Relaxed structures from a DFT study of the gas-phase oxidative addition CoCl2 + SiH4 → CoH(SiH3)Cl2

They can include metastable forms and fragments. Learned potentials proposed many of the starting structures.

A free molecule (2 Cl, 1 Co, 4 H and 1 Si atoms, sextet), relaxed in ωB97X-D3(BJ):
8
pbc="F F F"
Co 0.394 1.242 0.435
Cl 1.301 0.578 2.219
Cl 1.399 1.786 -1.338
H -0.784 2.34 0.775
Si -0.493 -1.198 -0.422
H -1.263 -1.002 -1.677
H -1.323 -1.801 0.653
H 0.769 -1.944 -0.645
